Relaxed structures: amorphous Ge50Ti50 oxide

A learned potential made each cell by melting and quenching, and DFT then relaxed it at 0 K.

A cell of the glass, with its volume free (Ge17O68Ti17), relaxed in r2SCAN+rVV10:
102
Lattice="11.0648 0 0 0 11.0648 0 0 0 11.0648" pbc="T T T"
O 5.193 1.366 0.111
Ge 10.132 4.833 0.053
O 7.818 1.442 0.221
O 9.979 3.106 0.217
Ge 6.802 8.392 0.171
O 10.467 8.209 0.253
Ti 1.716 0.738 0.445
Ge 4.281 2.828 0.49
Ti 1.264 8.364 0.762
Ge 5.942 5.454 0.934
Ge 4.277 10.147 0.943
O 1.05 10.167 0.862
O 7.937 8.605 1.466
O 9.838 5.627 1.591
O 3.22 0.406 1.746
Ti 7.023 0.828 1.731
O 3.302 8.774 1.681
Ti 9.39 9.697 1.691
O 5.767 10.567 1.831
O 1.023 1.655 1.856
O 4.505 5.911 1.933
O 3.684 3.17 2.149
O 7.138 4.953 2.094
O 1.387 7.078 2.09
O 8.567 0.037 2.373
Ge 0.164 5.921 2.613
O 1.068 4.43 2.692
O 6.771 2.228 2.849
Ti 3.771 7.578 3.04
O 10.592 9.091 2.963
Ge 0.602 2.814 3.123
Ge 4.029 4.581 3.131
O 9.982 2.454 3.396
Ge 6.904 3.856 3.439
Ti 2.722 0.93 3.497
O 5.354 8.09 3.588
O 3.176 5.813 3.981
O 4.369 1.093 4.136
O 10.56 6.465 4.124
O 5.341 4.163 4.213
O 1.848 2.361 4.254
O 2.022 10.614 4.418
Ti 10.1 8.193 4.456
O 8.381 8.505 4.469
O 8.138 4.143 4.609
O 2.876 8.056 4.601
O 6.541 10.27 4.556
Ge 6.657 8.468 4.889
Ge 9.342 2.938 4.965
O 6.776 6.671 5.22
Ge 5.329 0.191 5.276
O 8.563 1.641 5.846
O 10.746 3.5 5.773
Ti 2.572 9.548 5.796
Ti 2.972 6.497 5.86
O 1.599 5.384 6.054
O 10.908 8.562 6.092
O 4.164 10.218 6.115
O 5.865 1.425 6.377
Ge 6.263 6.021 6.742
O 6.38 8.823 6.698
O 4.52 6.276 6.755
O 3.52 3.464 6.893
O 6.464 4.295 6.967
Ti 0.256 4.697 7.027
O 2.31 7.839 6.95
Ti 5.24 2.977 7.086
O 10.906 0.901 7.191
O 9.576 5.387 7.175
Ge 9.168 1.02 7.348
O 1.688 10.014 7.365
Ti 0.6 8.319 7.68
O 8.379 10.548 7.664
O 7.18 6.682 8.123
Ti 6.903 9.649 8.161
O 1.019 3.563 8.257
O 0.705 6.387 8.307
Ti 1.019 0.344 8.415
O 2.702 1.183 8.414
Ge 8.859 6.281 8.457
O 9.721 7.857 8.549
Ti 2.786 3.261 8.591
O 5.616 10.798 8.711
O 8.96 1.921 8.833
O 4.828 2.558 8.823
O 0.071 9.715 8.989
O 3.078 4.975 9.322
Ti 4.368 0.813 9.471
Ge 1.736 6.015 9.688
O 7.791 8.907 9.805
Ge 9.73 9.087 9.928
O 8.954 5.442 9.989
O 0.444 1.041 10.099
O 2.029 7.642 10.333
Ti 9.447 1.54 10.534
O 3.265 10.72 10.523
O 2.842 2.43 10.62
O 0.768 5.161 10.869
O 5.242 9.041 10.899
O 6.556 6.675 10.982
O 9.474 10.564 10.969
O 5.339 4.13 11.059

A cell of the glass, with its volume free (Ge17O68Ti17), relaxed in r2SCAN+rVV10:
102
Lattice="10.9041 0 0 0 10.9041 0 0 0 10.9041" pbc="T T T"
O 10.203 5.505 0.129
O 8.403 7.137 0.23
Ge 8.236 0.7 0.354
O 4.629 10.796 0.373
O 5.511 8.101 0.615
O 10.777 8.324 0.633
O 3.708 2.332 0.732
Ti 7.314 8.527 0.673
O 1.076 3.655 0.883
O 4.074 5.927 0.903
O 2.839 8.825 1.033
O 6.868 1.483 1.153
Ti 8.317 5.258 1.309
Ge 5.095 1.32 1.412
Ge 0.291 0.364 1.528
O 9.48 0.645 1.639
Ge 1.296 8.29 1.578
Ge 2.271 2.761 1.725
O 6.791 6.038 1.966
Ge 5.182 6.759 2.011
O 1.637 6.737 2.264
O 7.655 9.116 2.324
O 1.406 1.385 2.401
O 8.243 3.658 2.37
O 5.344 2.971 2.512
O 9.546 5.944 2.589
O 0.595 9.752 2.565
O 4.835 0.431 2.912
O 2.723 3.777 3.051
O 5.208 8.05 3.24
Ge 6.967 2.964 3.266
O 4.328 5.731 3.315
Ti 2.458 6.13 3.763
Ti 4.313 3.917 3.988
Ge 7.648 9.102 4.051
Ge 9.475 6.571 4.155
O 10.778 7.75 4.165
O 6.891 1.538 4.291
Ge 10.735 9.485 4.253
O 9.101 10.046 4.411
O 6.305 4.262 4.455
O 7.894 7.393 4.532
Ti 5.347 0.529 4.618
O 1.069 5.415 4.747
O 2.853 7.648 4.656
O 4.066 2.124 4.897
Ti 4.564 8.349 4.92
O 6.287 9.73 4.935
O 3.799 10.082 4.92
O 1.011 10.293 5.168
O 3.453 4.741 5.363
O 8.908 5.327 5.413
Ti 6.824 5.633 5.612
O 5.617 6.979 5.985
Ge 1.852 4.78 6.214
Ti 2.44 9.77 6.223
O 1.81 2.936 6.493
Ge 3.457 1.916 6.562
O 9.909 7.385 6.64
O 5.019 0.804 6.715
O 3.986 8.577 6.916
O 0.173 4.646 7.036
Ge 9.696 5.685 7.018
O 9.473 2.397 7.147
O 6.871 4.817 7.138
O 9.579 10.17 7.138
O 2.557 0.45 7.152
O 7.318 8.465 7.333
O 1.358 8.697 7.289
O 2.374 6.038 7.355
Ge 9.056 8.608 7.611
Ti 0.247 2.688 7.701
O 4.073 3.137 7.663
O 7.367 0.468 7.835
Ti 5.627 8.02 7.838
Ti 9.105 0.819 8.05
Ge 5.727 0.363 8.279
O 0.233 0.919 8.278
Ti 2.152 7.508 8.343
O 8.902 5.649 8.538
O 5.38 9.629 8.908
Ti 7.107 5.184 9.06
O 6.327 6.81 9.077
Ti 1.701 0.286 9.228
O 9.641 8.432 9.22
O 0.12 3.473 9.3
O 3.868 7.328 9.335
O 2.507 1.851 9.383
Ti 4.043 2.915 9.434
O 2.688 9.608 9.376
O 5.33 1.607 9.456
O 0.904 6.708 9.548
O 5.245 4.501 9.59
O 8.962 1.357 9.839
O 2.739 4.617 9.852
Ge 4.094 5.745 10.1
Ti 0.838 4.693 10.347
Ge 10.111 7.179 10.363
O 7.687 4.519 10.614
Ti 4.067 9.271 10.637
O 7.674 10.032 10.683
O 0.875 0.081 10.849

A cell of the glass, with its volume free (Ge17O68Ti17), relaxed in r2SCAN+rVV10:
102
Lattice="11.056 0 0 0 11.056 0 0 0 11.056" pbc="T T T"
Ge 2.274 0.631 0.318
O 4.351 5.882 0.291
Ge 0.321 7.87 0.33
O 4.411 3.208 0.446
O 10.044 4.04 0.37
O 2.072 7.84 0.434
Ti 10.16 10.758 0.356
Ge 3.542 8.745 0.749
Ge 9.257 2.567 0.764
Ti 3.292 4.573 0.9
O 8.354 10.593 1.088
O 7.062 5.736 1.223
O 1.282 5.136 1.261
O 7.675 2.944 1.39
O 2.986 10.335 1.391
O 10.177 1.465 1.774
O 2.548 1.635 1.755
O 0.049 10.217 1.778
O 4.638 8.024 1.901
O 10.821 7.644 1.984
O 5.407 0.368 2.158
Ge 7.138 4.361 2.308
Ti 7.151 10.835 2.403
Ge 3.753 0.669 2.702
O 3.12 4.485 2.74
O 5.64 3.901 3.086
Ti 0.175 9.032 3.133
Ti 1.17 5.127 3.173
O 6.938 9.194 3.154
Ge 5.604 8.101 3.378
O 1.95 8.908 3.383
Ge 9.852 1.02 3.484
O 8.12 0.843 3.555
O 8.068 4.585 3.767
O 10.523 5.458 3.753
O 6.203 6.519 3.79
O 3.951 2.035 3.876
O 1.86 6.473 4.011
O 10.608 2.453 4.092
Ti 4.23 3.824 4.141
O 10.614 10.67 4.225
O 3.441 10.871 4.3
O 10.505 8.273 4.732
O 4.583 8.515 4.716
O 1.628 4.091 4.78
Ge 7.248 5.667 4.916
Ti 2.894 9.143 4.858
Ge 10.176 6.568 5.049
O 3.972 5.376 5.345
Ge 0.617 2.786 5.425
O 8.529 6.631 5.576
Ti 4.209 1.185 5.722
O 1.779 1.567 5.832
Ti 2.174 5.877 5.805
O 8.434 10.053 5.815
O 5.79 0.296 5.891
O 4.523 2.997 5.982
Ti 10.148 9.882 6.066
O 6.425 4.872 6.223
O 2.572 7.585 6.159
O 1.649 9.798 6.252
O 0.227 6.233 6.407
O 10.501 3.498 6.493
Ti 6.899 10.253 6.895
Ti 4.753 4.815 7.007
O 10.757 0.256 7.059
O 6.654 8.399 7.081
O 3.57 0.529 7.324
O 2.472 4.778 7.34
O 10.139 8.543 7.434
Ti 1.474 0.529 7.471
Ge 2.17 8.692 7.648
O 3.917 8.889 7.781
O 4.835 6.335 7.934
O 8.046 0.208 8.004
Ge 9.85 4.125 7.966
O 9.317 5.764 8.13
Ti 10.667 7.052 8.159
O 8.529 3.091 8.357
Ti 5.538 8.05 8.43
O 1.584 2.054 8.472
O 5.8 10.199 8.55
O 4.13 3.502 8.623
Ge 2.256 3.633 8.649
O 1.37 7.438 8.554
O 1.979 10.181 8.733
Ti 4.054 10.551 8.95
O 0.262 4.228 8.992
Ti 7.932 1.56 9.07
O 6.196 1.735 9.616
O 6.352 4.486 9.87
O 6.453 7.35 9.923
Ge 5.237 3.125 9.966
O 3.549 0.812 10.191
O 4.257 9.092 10.272
O 2.156 4.2 10.355
O 10.904 6.479 10.364
O 9.155 1.405 10.484
O 10.472 9.133 10.565
Ge 0.415 4.818 10.743
O 0.663 0.631 10.774
Ge 6.075 5.939 10.829

A cell of the glass, with its volume free (Ge17O68Ti17), relaxed in r2SCAN+rVV10:
102
Lattice="11.1664 0 0 0 11.1664 0 0 0 11.1664" pbc="T T T"
O 5.506 3.691 0.024
O 3.37 5.675 0.204
O 7.46 10.475 0.353
O 1.096 7.354 0.584
Ge 0.494 10.836 0.567
O 11.078 3.35 0.876
O 4.487 0.066 0.981
Ge 2.714 7.01 1.134
O 3.339 2.935 1.159
O 3.701 8.437 1.209
Ge 9.403 3.503 1.278
Ge 6.302 11.065 1.531
O 10.358 0.161 1.645
O 1.76 10.271 1.616
O 9.005 5.17 1.695
O 6.235 1.642 1.758
Ti 4.42 1.834 2.048
Ti 3.471 10.008 2.163
O 8.917 2.349 2.513
O 5.582 9.865 2.703
O 2.529 6.503 2.795
O 10.117 7.718 2.869
Ti 9.319 0.552 3.038
Ge 9.05 6.338 2.953
O 7.655 10.978 3.021
O 7.478 7.135 3.107
O 3.461 0.691 3.173
O 4.742 2.66 3.841
O 10.711 3.514 3.759
O 3.339 9.248 3.94
O 7.294 3.789 3.954
O 5.168 5.588 3.96
O 2.274 3.249 4.133
Ti 6.485 10.022 4.317
O 9.834 10.221 4.285
Ti 8.991 3.334 4.438
O 9.383 5.459 4.449
Ge 6.381 6.759 4.41
Ge 10.448 8.583 4.39
Ge 5.653 3.958 4.491
Ti 2.132 7.035 4.462
O 0.972 8.442 4.624
Ti 3.046 1.739 4.728
O 9.281 1.431 4.786
Ge 0.855 3.946 4.82
O 5.885 8.348 4.949
O 1.069 5.66 5.014
O 1.624 0.671 5.168
O 5.228 10.785 5.309
Ti 3.929 9.079 5.615
O 3.485 7.312 5.682
O 9.64 7.728 5.741
O 7.293 6.093 5.779
Ti 9.405 0.05 6.117
O 7.647 10.421 6.057
O 0.492 3.087 6.338
O 8.875 3.86 6.272
O 5.567 4.092 6.26
Ti 9.274 6.05 6.257
O 3.636 2.21 6.409
Ge 1.37 10.934 6.639
O 2.603 9.716 6.717
O 10.897 10.314 6.676
O 6.154 1.503 6.927
Ge 6.262 10.94 7.147
O 9.466 1.353 7.31
Ti 10.195 3.038 7.371
Ti 6.591 5.259 7.377
O 10.64 5.339 7.368
O 2.265 5.722 7.498
O 5.051 9.59 7.51
Ti 4.891 2.598 7.635
O 5.351 6.507 7.642
O 1.581 0.874 7.993
O 8.262 6.18 8.005
Ge 3.771 6.088 8.324
Ge 0.778 5.924 8.4
O 6.748 3.799 8.54
O 7.043 11.049 8.746
O 0.507 7.616 8.801
O 4.199 4.487 8.938
O 4.304 1.582 8.995
O 10.513 2.974 9.14
O 3.401 7.604 9.148
Ge 4.199 9.169 9.086
O 8.169 8.625 9.337
Ti 2.574 0.953 9.466
Ge 8.36 6.927 9.639
O 3.05 10.345 9.629
O 2.384 2.901 9.947
O 0.842 5.027 9.898
Ge 7.05 9.813 9.955
O 5.524 9.006 10.209
Ti 6.982 4.125 10.345
Ti 0.606 3.247 10.369
O 7.138 5.954 10.415
Ge 0.058 7.906 10.485
O 9.791 6.863 10.631
O 10.944 9.616 10.681
O 1.07 1.004 10.755
Ti 3.724 3.996 10.837
O 8.398 3.257 11.043
